Relaxed surfaces of Ca2ScGaO5 (Pnma)

Miller indices refer to the conventional cell with roughly a = 5.6 Å, b = 14.8 Å, c = 5.7 Å. A slab's termination, or an adsorbate's site, needn't be the most stable one. Unless it was free, the lattice is the bulk crystal's, which may come from another functional.

A (001) slab (16 Ca, 8 Ga, 40 O and 8 Sc atoms), relaxed in r2SCAN:
72
Lattice="5.6053 0 0 0 14.5876 0 0 0 25.9306" pbc="T T F"
O 3.794 7.511 7.723
O 3.794 14.371 7.723
O 3.469 10.941 8.055
O 5.414 2.078 8.296
O 5.414 5.215 8.296
Ca 2.989 1.618 8.557
Ca 2.989 5.676 8.557
Ga 5.147 10.941 8.554
Sc 5.45 0.063 8.697
Sc 5.45 7.231 8.697
Ca 2.623 9.031 8.793
Ca 2.623 12.85 8.793
O 0.309 9.388 9.037
O 0.309 12.493 9.037
Ga 0.243 3.647 9.065
O 2.137 3.647 9.463
O 1.666 0.242 9.796
O 1.666 7.052 9.796
O 4.512 0.301 10.43
O 4.512 6.992 10.43
O 4.926 3.647 10.767
Ga 3.066 3.647 11.139
O 3.095 9.41 11.071
O 3.095 12.472 11.071
Ca 5.452 8.915 11.41
Ca 5.452 12.966 11.41
Sc 2.8 7.304 11.515
Sc 2.8 14.578 11.515
Ca 0.231 1.68 11.684
Ca 0.231 5.614 11.684
Ga 2.617 10.941 11.927
O 2.586 2.109 11.997
O 2.586 5.184 11.997
O 0.739 10.941 12.319
O 1.158 7.587 12.705
O 1.158 14.294 12.705
O 3.96 7.587 13.226
O 3.96 14.294 13.226
O 3.542 10.941 13.612
O 5.389 2.109 13.934
O 5.389 5.184 13.934
Ga 5.42 10.941 14.003
Ca 3.034 1.68 14.246
Ca 3.034 5.614 14.246
Sc 5.603 7.304 14.415
Sc 5.603 14.578 14.415
Ca 2.649 8.915 14.521
Ca 2.649 12.966 14.521
Ga 0.263 3.647 14.792
O 0.292 9.41 14.859
O 0.292 12.472 14.859
O 2.124 3.647 15.163
O 1.709 0.301 15.501
O 1.709 6.992 15.501
O 4.469 0.242 16.135
O 4.469 7.052 16.135
O 4.94 3.647 16.467
Ga 3.046 3.647 16.866
O 3.112 9.388 16.894
O 3.112 12.493 16.894
Ca 5.426 9.031 17.138
Ca 5.426 12.85 17.138
Sc 2.648 0.063 17.234
Sc 2.648 7.231 17.234
Ca 0.186 1.618 17.374
Ca 0.186 5.676 17.374
Ga 2.344 10.941 17.376
O 2.611 2.078 17.634
O 2.611 5.215 17.634
O 0.667 10.941 17.875
O 0.991 7.511 18.208
O 0.991 14.371 18.208

A (100) slab (16 Ca, 8 Ga, 40 O and 8 Sc atoms), relaxed in r2SCAN with the first 32 atoms held:
72
Lattice="5.7213 0 0 0 14.5876 0 0 0 25.6984" pbc="T T F"
O 2.028 10.941 10.732
Ca 2.745 1.658 11.23
Ga 5.357 3.647 11.211
Ca 2.745 5.636 11.23
O 5.221 9.406 11.226
O 5.221 12.475 11.226
Sc 0 0 11.448
Sc 0 7.294 11.448
O 0.501 2.112 11.669
O 0.501 5.181 11.669
Ca 2.976 8.952 11.666
Ga 0.365 10.941 11.684
Ca 2.976 12.93 11.666
O 3.693 3.647 12.163
O 4.025 0.306 12.583
O 4.025 6.988 12.583
O 1.164 7.6 13.115
O 1.164 14.281 13.115
O 0.833 10.941 13.535
Ca 0.115 1.658 14.032
Ga 3.225 3.647 14.014
Ca 0.115 5.636 14.032
O 3.361 9.406 14.029
O 3.361 12.475 14.029
Sc 2.861 0 14.251
Sc 2.861 7.294 14.251
O 2.36 2.112 14.472
O 2.36 5.181 14.472
Ca 5.606 8.952 14.469
Ga 2.496 10.941 14.487
Ca 5.606 12.93 14.469
O 4.888 3.647 14.966
O 1.052 7.439 7.621
O 1.052 14.443 7.621
O 0.745 10.941 8.205
Ca 0.235 1.551 8.613
Ca 0.235 5.742 8.613
Sc 2.711 7.503 8.62
O 3.348 9.378 8.614
O 3.348 12.504 8.614
Sc 2.711 14.378 8.62
O 2.444 2.101 8.816
Ga 3.233 3.647 8.795
O 2.444 5.193 8.816
Ca 5.574 9.054 8.767
Ga 2.423 10.941 8.833
Ca 5.574 12.827 8.767
O 4.987 3.647 9.316
O 4.503 0.35 9.729
O 4.503 6.944 9.729
O 1.694 7.501 10.329
O 1.694 14.38 10.329
O 4.555 0.207 15.369
O 4.555 7.086 15.369
O 1.643 7.644 15.97
O 1.643 14.238 15.97
O 2.126 10.941 16.382
Ca 2.713 1.76 16.931
Ga 5.283 3.647 16.865
Ca 2.713 5.534 16.931
O 5.304 9.395 16.882
Ga 0.373 10.941 16.904
O 5.304 12.487 16.882
Sc 5.572 0.209 17.078
O 0.487 2.084 17.085
O 0.487 5.21 17.085
Sc 5.572 7.084 17.078
Ca 3.096 8.845 17.085
Ca 3.096 13.036 17.085
O 3.606 3.647 17.493
O 3.913 0.145 18.077
O 3.913 7.149 18.077

A (101) slab (24 Ca, 12 Ga, 60 O and 12 Sc atoms), relaxed in r2SCAN with the first 45 atoms held:
108
Lattice="8.0095 0 0 0 14.5876 0 0 0 27.0318" pbc="T T F"
Ca 2.114 1.658 11.514
Ca 2.114 5.636 11.514
O 4.422 0.306 11.747
Ca 6.283 1.658 11.675
O 4.952 3.647 11.679
Ca 6.283 5.636 11.675
O 4.422 6.988 11.747
O 7.674 7.6 11.755
Ca 5.813 8.952 11.826
O 7.144 10.941 11.822
Ca 5.813 12.93 11.826
O 7.674 14.281 11.755
Ca 1.973 8.952 11.987
Ca 1.973 12.93 11.987
O 2.137 3.647 12.845
O 3.884 9.406 13.244
O 3.884 12.475 13.244
Ga 3.992 3.647 13.328
O 2.081 0.306 13.376
O 2.081 6.988 13.376
O 7.579 2.112 13.56
O 7.579 5.181 13.56
Ga 7.665 10.941 13.666
Sc 0.082 0 13.753
Sc 4.087 0 13.753
Ga 0.508 3.647 13.839
Sc 0.082 7.294 13.753
Sc 4.087 7.294 13.753
O 0.595 9.406 13.945
O 0.595 12.475 13.945
O 6.093 7.6 14.129
O 6.093 14.281 14.129
Ga 4.182 10.941 14.177
O 4.289 2.112 14.261
O 4.289 5.181 14.261
O 6.036 10.941 14.661
Ca 6.2 1.658 15.518
Ca 6.2 5.636 15.518
Ca 2.361 1.658 15.679
O 1.03 3.647 15.683
Ca 2.361 5.636 15.679
O 0.499 0.306 15.751
O 0.499 6.988 15.751
O 3.751 7.6 15.759
O 3.751 14.281 15.759
Ca 5.994 1.035 7.542
O 0.344 7.083 7.648
O 3.726 0.195 7.656
O 0.196 0.343 7.672
O 0.735 3.835 7.707
O 3.734 7.602 7.695
Ca 6.696 5.616 7.751
Ca 2.04 5.684 7.941
Ca 1.884 8.911 7.931
Ca 1.908 13.114 7.929
Ca 1.922 1.718 8.034
O 2.738 10.973 8.004
Ca 5.654 9.054 8.156
O 6.003 3.631 8.77
O 7.714 9.453 9.201
O 7.981 12.485 9.233
Ga 7.867 3.592 9.321
O 6.025 7.075 9.298
O 6.009 0.5 9.567
O 3.506 5.195 9.593
O 3.401 2.198 9.665
Sc 4.025 7.243 9.725
Ga 3.437 10.993 9.71
Sc 7.935 14.47 9.701
Sc 4.052 14.573 9.713
Ga 4.447 3.636 9.844
Sc 7.997 7.441 9.759
O 2.008 7.591 10.013
O 4.436 9.427 9.965
O 1.992 14.384 9.973
O 0.11 5.267 10.113
O 4.268 12.54 10.132
Ga 0.111 10.969 10.175
O 0.256 2.124 10.261
O 1.883 10.885 10.834
Ca 1.949 12.856 15.708
O 3.185 10.933 15.779
Ca 1.909 8.92 15.886
Ca 6.151 12.856 16.004
Ca 6.111 8.949 16.071
O 6.291 3.631 16.673
O 7.997 9.474 17.238
Ga 0.063 3.712 17.326
O 0.095 12.57 17.253
O 6.163 0.254 17.39
Ga 4.657 3.734 17.439
O 6.172 7.027 17.373
O 3.803 5.238 17.492
O 3.822 2.171 17.639
Sc 0.156 0.077 17.672
Sc 0.211 7.111 17.744
Sc 4.087 7.424 17.722
Ga 3.776 10.915 17.693
Sc 4.177 14.389 17.693
O 4.677 9.378 17.813
O 4.68 12.493 17.757
O 2.128 7.666 17.944
Ga 0.628 10.97 17.914
O 0.386 2.115 18.135
O 0.503 5.182 18.186
O 2.205 0.076 18.348
O 2.225 11.109 18.63
Ca 2.227 2.056 19.161

A (141) slab (32 Ca, 16 Ga, 80 O and 16 Sc atoms), relaxed in r2SCAN with the first 58 atoms held:
144
Lattice="8.0095 0 0 -0.3278 21.6634 0 0 0 25.7081" pbc="T T F"
O 5.896 9.047 10.895
O 1.753 13.864 11.026
Ca 1.95 5.732 11.224
Ga 7.751 8.69 11.22
Ca 6.119 5.612 11.333
Ca 5.485 16.333 11.434
Ga 3.251 19.271 11.448
O 5.929 2.476 11.533
Sc 3.923 2.96 11.506
Sc 7.928 2.96 11.506
O 1.917 3.444 11.479
Ca 5.873 11.37 11.469
Sc 3.759 13.792 11.506
Sc 7.764 13.792 11.506
Ca 1.645 16.213 11.543
Ga 4.267 8.312 11.564
Ca 2.033 11.251 11.578
Ca 1.726 0.308 11.679
Ca 5.896 0.189 11.788
Ga -0.233 18.894 11.792
O 5.765 13.72 11.986
O 1.621 18.536 12.117
O 7.479 20.617 12.298
O 3.328 9.551 12.511
O 3.588 1.271 12.63
O 0.171 12.108 12.625
O 3.556 15.59 12.725
O 4.789 6.949 12.806
O 4.19 20.099 12.77
O 7.415 4.524 12.938
O 6.816 17.675 12.902
O 0.039 9.033 12.983
O 0.335 1.689 13.078
O 3.424 12.515 13.083
O 0.267 15.072 13.197
O 4.125 4.006 13.41
O 1.973 6.087 13.591
O 5.84 10.904 13.722
Ca 6.037 2.771 13.92
Ga 3.828 5.729 13.917
Ca 2.197 2.652 14.029
Ca 1.562 13.373 14.13
Ga 7.338 16.311 14.144
Sc 0 0 14.202
Sc 4.005 0 14.202
O 6.003 0.484 14.175
Ca 1.95 8.41 14.165
Sc -0.164 10.832 14.202
Sc 3.841 10.832 14.202
Ca 5.732 13.253 14.239
O 1.678 21.179 14.229
Ga 0.344 5.352 14.26
Ca 6.119 8.291 14.274
Ca 5.485 19.011 14.375
Ga 3.854 15.934 14.488
Ca 1.645 18.892 14.484
O 1.842 10.76 14.682
O 5.708 15.576 14.814
O 7.562 2.141 7.814
O -0.047 7.865 7.904
O 7.604 14.831 7.91
O 6.53 10.995 7.993
O 3.643 20.212 7.971
O -0.187 20.61 8.048
Ca 5.956 8.83 8.227
O 3.699 9.513 8.174
O 1.736 11.885 8.34
O 5.656 17.22 8.257
O 5.729 6.402 8.546
Ca 5.869 19.514 8.544
Ca 5.989 13.581 8.61
Ga 7.637 0.544 8.675
O 1.893 5.644 8.651
Sc 7.778 6.125 8.733
Ca 1.855 8.329 8.746
Ga 3.339 11.12 8.748
Ca 1.543 19.43 8.663
Ca 1.493 14.188 8.767
Sc 7.559 16.592 8.817
O 1.769 16.78 8.758
Ca 1.432 3.004 8.926
Ga 0.052 11.211 8.884
Sc 3.83 16.784 8.903
Sc 3.899 5.915 8.977
Ga 4.024 0.001 9.071
Ca 5.875 2.793 9.119
O 3.605 1.796 9.367
O 5.889 0.078 9.476
O 4.169 14.999 9.71
O 7.538 4.304 9.888
O 7.417 12.561 9.973
O 7.54 18.481 10.023
O 0.724 9.888 10.13
O 0.384 1.358 10.217
O 4.006 11.988 10.183
O 4.334 4.577 10.274
O 3.352 7.368 10.298
O 2.638 20.641 10.372
O 7.503 15.625 10.551
O 4.002 17.854 10.581
O 0.047 6.971 10.681
O 3.548 17.653 15.028
O 7.602 6.769 15.127
O 4.101 8.999 15.157
O 0.957 3.983 15.336
O 0.243 17.255 15.41
O 7.27 20.046 15.434
O 3.539 1.602 15.492
O 7.599 12.635 15.525
O 2.871 14.736 15.578
O 4.064 6.142 15.685
O 4.187 12.062 15.735
O 4.067 20.319 15.82
O 7.435 9.624 15.998
O 6.043 2.882 16.232
O 0.317 1.164 16.341
Ca 6.058 0.167 16.59
Ga 7.908 2.959 16.637
Sc 7.706 18.709 16.731
Sc 7.774 7.839 16.805
Ga 3.543 13.413 16.824
Ca 2.163 21.62 16.782
O 1.826 7.844 16.95
Sc 4.045 8.032 16.891
Ca 2.101 10.435 16.942
Ga 4.295 2.417 17.033
Ca 2.052 5.194 17.045
Ga 0.256 13.504 16.96
Ca 1.74 16.294 16.962
Sc 3.826 18.499 16.975
Ca 5.615 11.043 17.098
O 1.702 18.98 17.057
Ca 5.735 5.11 17.164
O 5.876 18.221 17.162
O 1.859 12.738 17.368
O 5.949 7.404 17.451
O -0.104 15.11 17.534
Ca 5.649 15.794 17.481
O 3.781 4.013 17.66
O -0.048 4.411 17.738
O 5.075 13.629 17.715
O 4.001 9.792 17.798
O 3.642 16.758 17.804
O 4.37 0.819 17.894
